Relaxed structures from a DFT study of an O vacancy near the interface of Al2O3 on 4H-SiC(0001)

They can include metastable forms and reference structures, such as a clean host or a free molecule. Learned potentials proposed many of the starting structures, and made any amorphous part.

A periodic cell (Al100C150H8O161Si150), relaxed in HSE06:
569
Lattice="10.6706 11.0892 0 -11.5242 11.0892 0 0.2194 0.2714 24.2736" pbc="T T T"
C -3.364 11.876 0.125
C 7.736 11.879 0.124
C -0.785 3.08 0.226
C -3.8 3.738 0.211
C 4.271 4.439 0.192
C -4.64 6.654 0.201
C 0.419 8.204 0.205
C -5.531 9.622 0.184
C 5.575 9.621 0.188
C -1.214 14.163 0.233
C -4.223 14.83 0.221
C 3.838 15.526 0.181
C -5.049 17.74 0.232
C 0.002 19.3 0.198
C 0.044 0.088 0.297
C -7.682 7.521 0.295
C 3.418 7.514 0.283
C -2.441 8.903 0.257
C -8.525 10.489 0.304
C 2.574 10.476 0.271
C -0.386 11.172 0.292
C -6.364 12.606 0.328
C 4.733 12.601 0.32
C -2.859 19.995 0.261
C 2.201 2.341 0.38
C 1.276 5.237 0.372
C -1.654 5.974 0.425
C 1.775 13.423 0.369
C 0.848 16.32 0.374
C -2.075 17.063 0.432
Si -2.506 2.517 0.792
Si -6.374 6.187 0.768
Si 4.729 6.191 0.778
Si -4.222 8.391 0.79
Si 6.882 8.396 0.801
Si -5.054 11.348 0.81
Si 6.044 11.349 0.808
Si -2.931 13.601 0.798
Si 5.165 14.355 0.845
Si 0.445 1.84 0.888
Si -3.387 5.447 0.887
Si 1.689 7.016 0.87
Si -7.186 9.209 0.922
Si 3.908 9.208 0.908
Si -10.241 9.898 0.898
Si 0.861 9.893 0.884
Si -2.112 10.671 0.859
Si 8.986 10.676 0.86
Si 0.02 12.922 0.886
Si -5.928 14.358 0.856
Si -3.803 16.533 0.91
Si 1.261 18.101 0.868
Si 2.622 4.059 1.011
Si -1.199 7.694 0.989
Si -8.045 12.171 1.002
Si 3.049 12.158 0.985
Si 2.196 15.139 1.004
Si -1.62 18.786 0.987
Si -0.406 4.739 1.058
Si -0.831 15.823 1.061
C -2.508 2.518 2.725
C -6.374 6.224 2.706
C 4.727 6.224 2.713
C -4.204 8.433 2.712
C 6.897 8.435 2.719
C -5.066 11.382 2.729
C 6.032 11.382 2.727
C -2.935 13.605 2.729
C 0.481 1.802 2.781
C -3.379 5.47 2.78
C 1.74 6.966 2.776
C -1.226 7.702 2.843
C -7.217 9.208 2.79
C 3.881 9.203 2.781
C -10.192 9.922 2.784
C 0.905 9.921 2.776
C -2.086 10.662 2.757
C 9.013 10.665 2.758
C 3.035 12.144 2.829
C -8.061 12.15 2.841
C 0.055 12.888 2.78
C -5.931 14.357 2.759
C 5.165 14.356 2.751
C 2.18 15.111 2.85
C -3.8 16.557 2.794
C 1.313 18.055 2.775
C -1.649 18.793 2.843
C 2.607 4.026 2.855
C -0.39 4.739 2.887
C -0.816 15.826 2.89
Si -1.238 1.301 3.395
Si -2.114 4.233 3.428
Si -5.09 4.994 3.385
Si 3.038 5.76 3.42
Si -2.948 7.199 3.403
Si -5.921 7.945 3.36
Si 5.177 7.947 3.362
Si -8.92 8.688 3.416
Si 2.178 8.689 3.413
Si -0.807 9.437 3.417
Si -3.791 10.156 3.377
Si 7.307 10.159 3.379
Si -6.762 10.912 3.422
Si 4.335 10.908 3.415
Si -9.778 11.646 3.424
Si 1.32 11.643 3.418
Si -1.664 12.387 3.395
Si -4.641 13.113 3.369
Si 6.456 13.115 3.364
Si -7.62 13.881 3.443
Si 3.476 13.875 3.435
Si -2.537 15.319 3.436
Si -5.514 16.084 3.393
Si 2.61 16.845 3.415
Si -3.371 18.29 3.409
Si -1.235 20.527 3.421
Si 0.9 3.51 3.464
Si 0.051 6.477 3.462
Si 0.475 14.595 3.462
Si -0.375 17.564 3.462
C -1.233 1.3 5.294
C 0.906 3.508 5.338
C -2.098 4.244 5.315
C -5.083 4.995 5.284
C 3.039 5.742 5.312
C 0.053 6.47 5.336
C -2.945 7.207 5.296
C -5.926 7.946 5.269
C 5.172 7.947 5.271
C -8.915 8.684 5.306
C 2.184 8.685 5.305
C -0.804 9.436 5.304
C -3.793 10.159 5.277
C 7.305 10.16 5.279
C -6.776 10.906 5.305
C 4.322 10.905 5.301
C -9.77 11.643 5.309
C 1.327 11.642 5.306
C -1.66 12.387 5.294
C -4.648 13.117 5.277
C 6.45 13.117 5.273
C -7.628 13.868 5.323
C 3.47 13.865 5.316
C 0.48 14.595 5.336
C -2.524 15.331 5.32
C -5.509 16.085 5.29
C 2.612 16.829 5.307
C -0.374 17.559 5.337
C -3.371 18.297 5.3
C -1.231 20.526 5.306
Si 0.474 1.782 5.938
Si 2.615 4.013 5.941
Si -0.384 4.741 5.943
Si -3.375 5.485 5.921
Si -6.352 6.228 5.921
Si 4.747 6.23 5.926
Si 1.759 6.964 5.947
Si -1.237 7.708 5.926
Si -4.224 8.439 5.915
Si 6.874 8.44 5.917
Si -7.203 9.177 5.922
Si 3.895 9.178 5.922
Si 0.905 9.916 5.93
Si -2.091 10.662 5.917
Si 9.007 10.663 5.918
Si -5.068 11.392 5.914
Si 6.029 11.392 5.912
Si -8.06 12.137 5.928
Si 3.038 12.135 5.924
Si 0.048 12.869 5.936
Si -2.95 13.608 5.927
Si 8.147 13.61 5.924
Si -5.915 14.359 5.922
Si 5.182 14.358 5.916
Si 2.189 15.099 5.936
Si -0.81 15.829 5.944
Si -3.801 16.574 5.925
Si 1.333 18.051 5.945
Si -1.663 18.797 5.928
Si 0.478 21.005 5.932
C 0.481 1.779 7.819
C 2.616 4.007 7.825
C -0.38 4.739 7.825
C -3.363 5.49 7.803
C 4.749 6.228 7.815
C 1.759 6.953 7.83
C -1.234 7.71 7.803
C -4.227 8.44 7.802
C 6.871 8.44 7.805
C -7.208 9.178 7.815
C 3.89 9.179 7.816
C 0.909 9.907 7.813
C -2.091 10.662 7.802
C 9.007 10.663 7.803
C -5.078 11.388 7.799
C 6.021 11.389 7.798
C -8.059 12.137 7.809
C 3.039 12.136 7.806
C 0.054 12.867 7.818
C -2.953 13.61 7.815
C 8.145 13.61 7.813
C -5.912 14.362 7.808
C 5.187 14.361 7.804
C 2.19 15.094 7.821
C -0.807 15.827 7.825
C -3.789 16.58 7.805
C 4.322 17.316 7.81
C 1.333 18.041 7.827
C -1.66 18.799 7.803
C 0.483 20.997 7.814
Si -0.814 3.005 8.433
Si -1.659 5.99 8.442
Si -4.638 6.714 8.45
Si 0.473 8.181 8.449
Si -2.521 8.935 8.435
Si 8.577 8.936 8.437
Si 2.611 10.417 8.449
Si -0.374 11.134 8.432
Si -3.384 11.881 8.438
Si 7.715 11.882 8.438
Si -6.347 12.633 8.424
Si 4.751 12.632 8.42
Si -9.331 13.369 8.447
Si 1.767 13.368 8.443
Si -1.241 14.093 8.433
Si -7.196 15.589 8.44
Si 3.903 15.588 8.435
Si -2.085 17.079 8.442
Si 0.047 19.27 8.448
Si -0.8 22.224 8.432
Si 1.328 5.228 8.462
Si 3.465 7.455 8.454
Si -5.501 9.665 8.456
Si 5.598 9.667 8.457
Si -8.486 10.417 8.45
Si -4.21 14.871 8.456
Si 6.888 14.87 8.453
Si 0.903 16.315 8.458
Si -5.064 17.804 8.454
Si 3.039 18.542 8.451
C -0.825 2.989 10.31
C -1.64 6.005 10.313
C -4.633 6.709 10.331
C 0.483 8.168 10.342
C -2.526 8.941 10.311
C 8.574 8.942 10.313
C -0.369 11.119 10.313
C -3.407 11.875 10.334
C 7.694 11.874 10.334
C -6.346 12.645 10.294
C 4.752 12.644 10.291
C -1.253 14.077 10.311
C -7.193 15.582 10.334
C 3.906 15.58 10.329
C -2.067 17.094 10.312
C -5.058 17.799 10.337
C 3.029 18.536 10.345
C 0.057 19.255 10.338
C -0.794 22.209 10.314
C 1.327 5.208 10.369
C 3.456 7.449 10.351
C -5.512 9.658 10.36
C 5.588 9.66 10.364
C -8.486 10.429 10.354
C 2.611 10.429 10.353
C -9.324 13.374 10.357
C 1.773 13.372 10.352
C -4.199 14.893 10.37
C 6.901 14.891 10.369
C 0.902 16.295 10.363
Si 0.475 1.765 10.896
Si 2.629 4.008 10.946
Si -0.413 4.726 10.941
Si 4.765 6.226 10.941
Si 0.909 9.886 10.949
Si -2.099 10.658 10.9
Si 9.002 10.659 10.904
Si 0.049 12.854 10.894
Si -2.969 13.596 10.895
Si 8.134 13.595 10.896
Si -5.898 14.359 10.918
Si 5.201 14.358 10.914
Si 2.203 15.094 10.939
Si -0.838 15.815 10.937
Si 4.338 17.313 10.936
Si 0.482 20.973 10.946
Si -3.313 5.55 11.029
Si 1.753 6.926 10.965
Si -1.241 7.727 10.953
Si -4.223 8.425 10.992
Si 6.877 8.427 10.996
Si -7.22 9.168 10.95
Si 3.879 9.172 10.954
Si -5.122 11.385 10.975
Si 5.98 11.389 10.975
Si -8.033 12.16 10.957
Si 3.065 12.159 10.952
Si -3.738 16.64 11.033
Si 1.326 18.012 10.959
Si -1.665 18.815 10.953
H 0.496 1.72 12.371
H 4.736 6.199 12.431
H 0.075 12.806 12.369
H 4.308 17.286 12.426
O -0.536 4.645 12.523
O -2.02 10.733 12.534
O 9.091 10.732 12.538
O -0.956 15.742 12.518
O 2.791 4.019 12.628
O 1.838 6.88 12.627
O -1.348 7.9 12.605
O -4.185 8.295 12.589
O 6.92 8.296 12.594
O -7.345 9.257 12.603
O 3.762 9.267 12.605
O 0.895 9.688 12.593
O -5.35 11.433 12.605
O 5.759 11.45 12.608
O -7.887 12.252 12.634
O 3.213 12.251 12.629
O -3.085 13.537 12.558
O 8.028 13.526 12.56
O -5.903 14.282 12.59
O 5.199 14.278 12.586
O 2.367 15.105 12.619
O 1.41 17.965 12.619
O -1.771 18.989 12.606
O 0.465 20.77 12.589
O -3.114 5.729 12.653
O -3.531 16.813 12.659
Al -2.989 7.42 13.544
Al -6.853 10.832 13.471
Al 4.254 10.84 13.478
Al 3.617 13.993 13.54
Al -7.485 13.998 13.55
Al -3.404 18.519 13.55
Al -1.722 4.057 13.673
Al 2.024 8.486 13.665
Al -0.936 9.428 13.679
Al -1.959 12.119 13.749
Al 6.49 13.426 13.738
Al -2.156 15.163 13.658
Al 1.602 19.569 13.656
Al -1.343 20.517 13.677
Al 9.151 12.11 13.76
Al -4.614 13.449 13.751
Al 2.559 5.407 13.937
Al 2.137 16.489 13.926
O -1.191 13.685 14.133
O -0.753 2.588 14.157
O -0.633 11.1 14.416
O 10.486 11.098 14.424
O -3.349 3.753 14.575
O -2.394 8.891 14.609
O -8.365 10.13 14.597
O 2.729 10.126 14.599
O -3.566 12.114 14.597
O 7.541 12.1 14.602
O -6.378 13.044 14.638
O 4.716 13.022 14.624
O -3.778 14.858 14.584
O -2.803 19.987 14.616
O 3.936 4.381 14.732
O 2.882 7.069 14.723
O 3.517 15.462 14.721
O 2.463 18.149 14.708
O 0.489 8.784 14.766
O 0.072 19.861 14.761
Al -10.001 11.01 14.892
Al 1.08 11.005 14.87
O -9.492 12.723 14.912
O 1.585 12.718 14.894
O 0.849 15.607 14.945
O 1.275 4.523 14.962
O -1.745 16.286 15.047
Al 0.723 2.768 15.079
O -1.32 5.182 15.063
O -5.955 10.49 15.145
O 5.154 10.47 15.148
Al 0.282 13.856 15.06
O -3.448 6.801 15.232
O -3.87 17.908 15.242
Al -3.135 5.116 15.715
Al -3.544 16.224 15.712
Al -4.406 11.183 15.78
Al 6.695 11.178 15.792
Al 0.15 5.466 15.979
Al -0.271 16.55 15.963
Al -7.272 9.606 16.065
Al 3.823 9.607 16.066
Al -2.932 8.367 16.215
Al -6.784 12.432 16.238
Al 4.319 12.447 16.236
Al -3.343 19.471 16.224
Al -7.089 15.454 16.421
Al 4.021 15.455 16.408
Al 2.842 7.149 16.481
Al 2.428 18.229 16.465
O 0.973 6.879 16.605
Al 0.38 8.61 16.592
O -10.492 10.631 16.643
O 0.577 10.644 16.626
O -0.573 13.46 16.64
O 0.554 17.958 16.593
Al -0.028 19.686 16.58
O -0.103 2.36 16.669
O 5.804 15.444 16.748
O -6.554 8.007 16.796
O 4.531 7.999 16.828
O -8.781 8.85 16.828
O 2.31 8.867 16.848
O -5.308 15.451 16.764
O -3.712 10.01 16.882
O 7.39 10.007 16.901
O -5.125 12.462 16.896
O 5.975 12.466 16.891
O 3.471 11.11 17.029
O -1.377 8.456 17.147
O -7.617 11.09 17.057
O -7.483 13.829 17.136
O 3.617 13.84 17.126
O 2.829 16.6 17.246
O -1.782 19.548 17.157
O -2.222 5.036 17.324
O 3.247 5.518 17.265
O -2.636 16.148 17.314
Al 0.27 0.902 17.58
O 0.345 4.694 17.637
Al -0.203 12.006 17.555
O -0.074 15.771 17.614
O -3.798 7.444 17.698
Al -4.681 14.029 17.692
Al 6.426 14.028 17.702
Al -1.486 14.646 17.75
O -4.216 18.539 17.719
Al -1.053 3.547 17.758
Al -9.163 10.354 17.906
Al 1.921 10.426 17.857
O -3.002 13.718 18.09
O 8.109 13.693 18.081
Al -5.464 7.783 18.182
Al 5.638 7.773 18.2
Al 1.877 5.154 18.416
Al -2.498 6.432 18.368
O -9.655 12.103 18.433
O 1.406 12.16 18.379
Al 1.461 16.216 18.392
Al -2.884 17.547 18.365
O -1.469 11.241 18.533
O 0.583 9.043 18.641
O 9.695 11.215 18.569
Al -8.253 13.166 18.577
Al 2.845 13.171 18.567
Al -3.922 10.313 18.669
Al 7.16 10.286 18.695
O 0.221 20.118 18.672
O -5.502 9.483 18.881
O 5.572 9.465 18.901
Al -1.194 9 18.973
Al -1.569 20.114 18.982
O 2.362 3.524 19.194
O 1.944 14.614 19.194
O -0.477 2.624 19.261
O -8.272 9.819 19.338
O 2.713 9.977 19.342
O -0.907 13.722 19.252
O -1.301 7.19 19.413
Al 8.727 12.531 19.398
Al -2.379 12.558 19.403
O -5.369 14.545 19.363
O 5.716 14.548 19.358
O -1.693 18.297 19.417
O -5.782 6.479 19.468
O 5.364 6.453 19.513
O 6.969 11.874 19.54
O -6.93 12.26 19.509
O 4.172 12.264 19.488
O -2.881 9.292 19.614
O 8.253 9.3 19.629
O -4.155 11.895 19.552
O 1.698 6.422 19.685
Al -6.73 10.467 19.662
Al 4.324 10.453 19.676
O 1.262 17.469 19.665
O -3.031 5.509 19.779
Al 1.794 8.412 19.843
O -3.394 16.589 19.771
Al 1.494 19.388 19.849
Al -5.051 16.199 19.95
Al -4.699 5.132 19.958
Al 0.998 2.846 20.133
Al 0.577 13.92 20.123
Al -5.61 13.148 20.463
Al 5.457 13.159 20.469
O 3.386 8.121 20.617
Al -1.714 6.28 20.936
Al -6.904 7.085 20.895
Al -2.092 17.365 20.929
O -0.889 9.675 20.991
O -1.259 20.762 21.023
Al 4.434 6.885 21.059
O -10.017 12.469 21.069
O 1.08 12.45 21.054
O 0.679 4.185 21.208
O -1.922 12.228 21.206
O 9.18 12.229 21.211
O 0.253 15.253 21.211
Al 1.491 5.821 21.432
Al -2.598 9.175 21.42
Al 8.536 9.181 21.43
O -6.635 10.262 21.433
O 4.514 10.315 21.442
Al 1.081 16.884 21.439
O 1.376 9.069 21.527
Al -0.382 11.342 21.503
Al 10.715 11.363 21.514
O 1.034 20.084 21.498
O 3.419 5.479 21.614
O -7.112 13.663 21.617
O 3.977 13.663 21.605
O 2.964 16.598 21.599
O -0.106 6.842 21.731
O -2.873 7.391 21.714
O -0.502 17.922 21.731
O -3.237 18.479 21.714
O -4.685 5.108 21.789
O -5.45 7.872 21.788
O -4.329 13.423 21.797
O 6.761 13.414 21.789
O -5.081 16.229 21.787
O 5.732 7.864 21.858
O -1.865 4.687 22.011
Al 3.029 9.33 22.049
O -3.865 10.342 21.965
O 7.267 10.342 21.972
O -2.281 15.775 22.023
Al 2.547 12.546 22.139
Al -8.553 12.583 22.14
Al -8.107 9.437 22.166
Al -3.283 12.013 22.382
Al 7.812 12.021 22.381
Al -3.457 3.952 22.515
Al -4.313 6.773 22.524
Al -0.025 8.532 22.518
Al -5.374 9.551 22.493
Al 5.749 9.581 22.497
Al -3.869 15.041 22.529
Al -0.426 19.614 22.5
Al -7.58 15.177 22.635
Al 3.513 15.199 22.606
Al -4.633 17.869 22.576
Al -0.271 4.234 22.745
Al -0.688 15.298 22.749
O 2.755 10.969 23.044
O 3.544 8.068 23.148
O -1.763 9.135 23.134
O -8.354 11.026 23.071
O -2.174 20.226 23.142
O 2.602 2.85 23.202
O 1.214 5.283 23.233
O -7.55 8.143 23.166
O -11.128 11.425 23.16
O -0.051 11.431 23.153
O 2.18 13.918 23.192
O 0.784 16.351 23.239
H -6.173 12.875 23.508
H 4.925 12.87 23.5
H -1.379 6.299 23.611
H -1.801 17.378 23.618
